Relaxed structures: Im-3m Fe(111) on P6/mmm AlB2(0001)

4 cells of Fe(111) on 7 of AlB2(0001), with [1-10] along [5-4-10]; the film is strained by −2.1% and −2.1% in the plane and +2.3% along its normal. The learned potential PET-MAD placed the film on the substrate, for up to three pairs of terminations. DFT then relaxed up to 6 Å on each side of the interface, with the rest of the substrate held and the rest of the film rigid, and the same atoms of each slab alone.

The interface (Al28B56Fe56), relaxed in r2SCAN+rVV10:
140
Lattice="-1.4942 7.7639 0 -5.9766 -5.1759 0 0 0 38.4" pbc="T T F"
Al -5.972 -5.167 7.175
Al -4.478 -2.579 7.175
Al -5.972 0.009 7.175
Al -2.984 0.009 7.175
Al -4.478 2.597 7.175
Al -1.49 2.597 7.175
Al -2.984 5.185 7.175
B -5.972 -3.447 8.957
B -5.97 -1.722 8.956
B -2.982 -1.722 8.956
B -4.477 -0.859 8.957
B -1.489 -0.859 8.957
B -4.476 0.866 8.956
B -1.487 0.866 8.956
B -5.972 1.729 8.957
B -2.983 1.729 8.957
B -5.97 3.454 8.956
B -2.982 3.454 8.956
B -4.477 4.317 8.957
B -1.489 4.317 8.957
B -1.487 6.042 8.956
Al -4.484 -2.584 10.546
Al -5.978 0.004 10.546
Al -2.99 0.004 10.546
Al -0.001 0.004 10.546
Al -4.484 2.592 10.546
Al -1.496 2.592 10.546
Al -2.99 5.18 10.546
B -5.977 -3.451 12.171
B -5.977 -1.725 12.171
B -2.988 -1.725 12.171
B -4.482 -0.863 12.171
B -1.494 -0.863 12.171
B -4.482 0.863 12.171
B -1.494 0.863 12.171
B -5.977 1.725 12.171
B -2.988 1.725 12.171
B -5.977 3.451 12.171
B -2.988 3.451 12.171
B -4.482 4.313 12.171
B -1.494 4.313 12.171
B -1.494 6.039 12.171
Al -4.482 -2.588 13.803
Al -5.977 0 13.803
Al -2.988 0 13.803
Al 0 0 13.803
Al -4.482 2.588 13.803
Al -1.494 2.588 13.803
Al -2.988 5.176 13.803
B -5.982 -3.457 15.406
B -5.983 -1.73 15.409
B -2.997 -1.73 15.418
B -4.485 -0.868 15.409
B -1.497 -0.868 15.45
B -4.486 0.857 15.424
B -1.501 0.861 15.419
B -5.98 1.716 15.428
B -2.991 1.721 15.422
B -5.989 3.443 15.422
B -2.997 3.45 15.421
B -4.489 4.308 15.426
B -1.499 4.309 15.408
B -1.499 6.032 15.419
Al -4.489 -2.613 17.116
Al -5.988 0.005 17.12
Al -2.993 0.007 17.134
Al -4.497 2.575 17.141
Al -1.526 2.571 17.115
Al -3.023 5.16 17.131
Al -1.495 7.734 17.135
B -6.005 -3.463 18.459
B -4.496 -0.889 18.469
B -1.504 4.311 18.465
B -2.992 -1.764 18.611
B -1.533 0.849 18.632
B -5.97 1.705 18.636
B -3.01 1.736 18.627
B -4.516 4.286 18.635
B -1.497 6.047 18.62
B -5.994 -1.741 18.719
B -1.515 -0.877 18.716
B -4.466 0.827 18.691
B -6.023 3.421 18.691
B -3.001 3.474 18.684
Fe -4.479 2.583 20.125
Fe -3.942 -1.061 20.367
Fe -0.424 1.404 20.366
Fe -1.558 4.853 20.37
Fe -2.823 0.949 20.74
Fe -3.853 4.823 20.746
Fe -6.725 2.004 20.752
Fe -5.952 -1.718 21.219
Fe -1.485 -0.864 21.746
Fe -4.438 -3.474 21.817
Fe -5.202 0.471 21.82
Fe -2.251 3.006 21.83
Fe -4.464 2.591 22.618
Fe -3.704 -1.27 22.71
Fe -0.712 1.27 22.706
Fe -1.501 5.181 22.71
Fe -2.966 0.884 23.447
Fe -6.691 2.15 23.447
Fe -3.729 4.738 23.443
Fe -5.957 -1.724 23.569
Fe -4.452 -3.458 24.347
Fe -1.473 -0.86 24.323
Fe -5.203 0.447 24.35
Fe -2.235 3.019 24.352
Fe -3.705 -1.288 25.192
Fe -0.729 1.288 25.191
Fe -4.463 2.59 25.168
Fe -1.479 5.185 25.193
Fe -5.956 -1.723 25.996
Fe -2.968 0.865 25.996
Fe -6.703 2.159 25.996
Fe -3.715 4.747 25.996
Fe -4.462 -3.448 26.839
Fe -1.474 -0.86 26.839
Fe -5.209 0.433 26.839
Fe -2.221 3.021 26.839
Fe -3.715 -1.292 27.682
Fe -0.727 1.296 27.682
Fe -4.462 2.59 27.682
Fe -1.474 5.178 27.682
Fe -5.956 -1.723 28.525
Fe -2.968 0.865 28.525
Fe -6.703 2.159 28.525
Fe -3.715 4.747 28.525
Fe -4.462 -3.448 29.369
Fe -1.474 -0.86 29.369
Fe -5.209 0.433 29.369
Fe -2.221 3.021 29.369
Fe -3.715 -1.292 30.212
Fe -0.727 1.296 30.212
Fe -4.462 2.59 30.212
Fe -1.474 5.178 30.212
Fe -5.956 -1.723 31.055
Fe -2.968 0.865 31.055
Fe -6.703 2.159 31.055
Fe -3.715 4.747 31.055

The strained slab of Im-3m Fe(111) alone (Fe56), relaxed in r2SCAN+rVV10:
56
Lattice="-1.4942 7.7639 0 -5.9766 -5.1759 0 0 0 24" pbc="T T F"
Fe -3.731 -1.281 6.653
Fe -0.742 1.306 6.653
Fe -4.478 2.6 6.653
Fe -1.489 5.188 6.653
Fe -5.978 -1.729 7.465
Fe -2.989 0.859 7.465
Fe -6.725 2.153 7.465
Fe -3.736 4.741 7.465
Fe -4.486 -3.461 8.145
Fe -1.498 -0.873 8.145
Fe -5.233 0.421 8.145
Fe -2.245 3.009 8.145
Fe -3.739 -1.304 9.094
Fe -0.751 1.284 9.094
Fe -4.486 2.578 9.094
Fe -1.498 5.166 9.094
Fe -5.981 -1.738 9.922
Fe -2.993 0.85 9.922
Fe -6.728 2.144 9.922
Fe -3.74 4.732 9.922
Fe -4.487 -3.462 10.747
Fe -1.498 -0.874 10.747
Fe -5.234 0.42 10.747
Fe -2.245 3.008 10.747
Fe -3.739 -1.303 11.609
Fe -0.75 1.285 11.609
Fe -4.486 2.579 11.609
Fe -1.497 5.167 11.609
Fe -5.979 -1.733 12.421
Fe -2.991 0.855 12.421
Fe -6.726 2.149 12.421
Fe -3.738 4.737 12.421
Fe -4.485 -3.458 13.265
Fe -1.497 -0.87 13.265
Fe -5.232 0.424 13.265
Fe -2.244 3.012 13.265
Fe -3.738 -1.301 14.108
Fe -0.75 1.287 14.108
Fe -4.485 2.581 14.108
Fe -1.497 5.169 14.108
Fe -5.979 -1.733 14.951
Fe -2.991 0.855 14.951
Fe -6.726 2.149 14.951
Fe -3.738 4.737 14.951
Fe -4.485 -3.458 15.794
Fe -1.497 -0.87 15.794
Fe -5.232 0.424 15.794
Fe -2.244 3.012 15.794
Fe -3.738 -1.301 16.637
Fe -0.75 1.287 16.637
Fe -4.485 2.581 16.637
Fe -1.497 5.169 16.637
Fe -5.979 -1.733 17.48
Fe -2.991 0.855 17.48
Fe -6.726 2.149 17.48
Fe -3.738 4.737 17.48

The interface (Al28B56Fe56), relaxed in r2SCAN+rVV10:
140
Lattice="-1.4942 7.7639 0 -5.9766 -5.1759 0 0 0 38.4" pbc="T T F"
B -5.964 -3.439 7.072
B -5.963 -1.714 7.073
B -2.975 -1.714 7.073
B -4.47 -0.851 7.072
B -1.481 -0.851 7.072
B -4.469 0.874 7.073
B -1.481 0.874 7.073
B -5.964 1.737 7.072
B -2.975 1.737 7.072
B -5.963 3.462 7.073
B -2.975 3.462 7.073
B -4.47 4.325 7.072
B -1.481 4.325 7.072
B -1.481 6.05 7.073
Al -5.965 -5.166 8.578
Al -4.471 -2.578 8.578
Al -5.965 0.01 8.578
Al -2.976 0.01 8.578
Al -4.471 2.598 8.578
Al -1.482 2.598 8.578
Al -2.977 5.186 8.578
B -5.968 -3.45 10.322
B -5.968 -1.725 10.322
B -2.98 -1.725 10.322
B -4.474 -0.862 10.322
B -1.486 -0.862 10.322
B -4.474 0.863 10.322
B -1.485 0.863 10.322
B -5.968 1.726 10.322
B -2.98 1.726 10.322
B -5.968 3.451 10.322
B -2.98 3.451 10.322
B -4.474 4.314 10.322
B -1.486 4.314 10.322
B -1.485 6.039 10.322
Al -4.482 -2.588 11.922
Al -5.977 0 11.922
Al -2.988 0 11.922
Al 0 0 11.922
Al -4.482 2.588 11.922
Al -1.494 2.588 11.922
Al -2.988 5.176 11.922
B -5.977 -3.451 13.554
B -5.977 -1.725 13.554
B -2.988 -1.725 13.554
B -4.482 -0.863 13.554
B -1.494 -0.863 13.554
B -4.482 0.863 13.554
B -1.494 0.863 13.554
B -5.977 1.725 13.554
B -2.988 1.725 13.554
B -5.977 3.451 13.554
B -2.988 3.451 13.554
B -4.482 4.313 13.554
B -1.494 4.313 13.554
B -1.494 6.039 13.554
Al -4.51 -2.566 15.215
Al -3.009 -0.007 15.236
Al -0.039 0.005 15.161
Al -4.473 2.592 15.22
Al -6.013 -0.034 15.262
Al -1.518 2.613 15.289
Al -3.002 5.159 15.278
B -4.497 0.863 16.694
B -5.985 1.718 16.696
B -5.995 3.456 16.692
B -6.003 -3.44 16.759
B -3.026 -1.728 16.781
B -4.511 -0.856 16.838
B -1.531 -0.872 16.765
B -1.54 0.873 16.805
B -3.02 1.736 16.782
B -3.012 3.448 16.756
B -4.514 4.307 16.799
B -1.522 6.005 16.783
B -6.001 -1.725 16.863
B -1.521 4.301 16.861
Al -7.425 2.555 18.099
Al -4.497 -2.756 18.489
Al -2.766 -0.563 18.721
Al -5.249 0.831 18.72
Al -3.674 3.234 18.828
Al -1.919 5.486 19.466
Al -1.162 1.745 19.581
Fe -6.08 -1.253 20.16
Fe -3.441 1.241 20.387
Fe -6.88 2.575 20.381
Fe -4.197 5.182 20.383
Fe -1.751 -0.437 21.045
Fe -2.458 3.459 21.002
Fe -4.867 -3.019 21.107
Fe -5.595 0.804 21.184
Fe -4.016 -0.875 21.902
Fe -4.756 3.022 21.863
Fe -1.069 1.715 22.034
Fe -1.825 5.585 21.998
Fe -6.271 -1.302 22.794
Fe -3.303 1.285 22.802
Fe -7.017 2.581 22.808
Fe -4.05 5.16 22.788
Fe -4.788 -3.027 23.623
Fe -1.802 -0.448 23.603
Fe -5.536 0.848 23.642
Fe -2.546 3.443 23.591
Fe -4.042 -0.876 24.47
Fe -1.055 1.716 24.486
Fe -4.787 3.011 24.459
Fe -1.803 5.593 24.487
Fe -6.284 -1.304 25.315
Fe -3.296 1.284 25.31
Fe -7.029 2.578 25.315
Fe -4.043 5.162 25.31
Fe -4.789 -3.031 26.128
Fe -1.8 -0.443 26.128
Fe -5.536 0.851 26.128
Fe -2.547 3.439 26.128
Fe -4.042 -0.874 26.971
Fe -1.053 1.714 26.971
Fe -4.789 3.008 26.971
Fe -1.8 5.596 26.971
Fe -6.283 -1.305 27.814
Fe -3.295 1.283 27.814
Fe -7.03 2.576 27.814
Fe -4.042 5.164 27.814
Fe -4.789 -3.031 28.657
Fe -1.8 -0.443 28.657
Fe -5.536 0.851 28.657
Fe -2.547 3.439 28.657
Fe -4.042 -0.874 29.5
Fe -1.053 1.714 29.5
Fe -4.789 3.008 29.5
Fe -1.8 5.596 29.5
Fe -6.283 -1.305 30.343
Fe -3.295 1.283 30.343
Fe -7.03 2.576 30.343
Fe -4.042 5.164 30.343
Fe -4.789 -3.031 31.186
Fe -1.8 -0.443 31.186
Fe -5.536 0.851 31.186
Fe -2.547 3.439 31.186
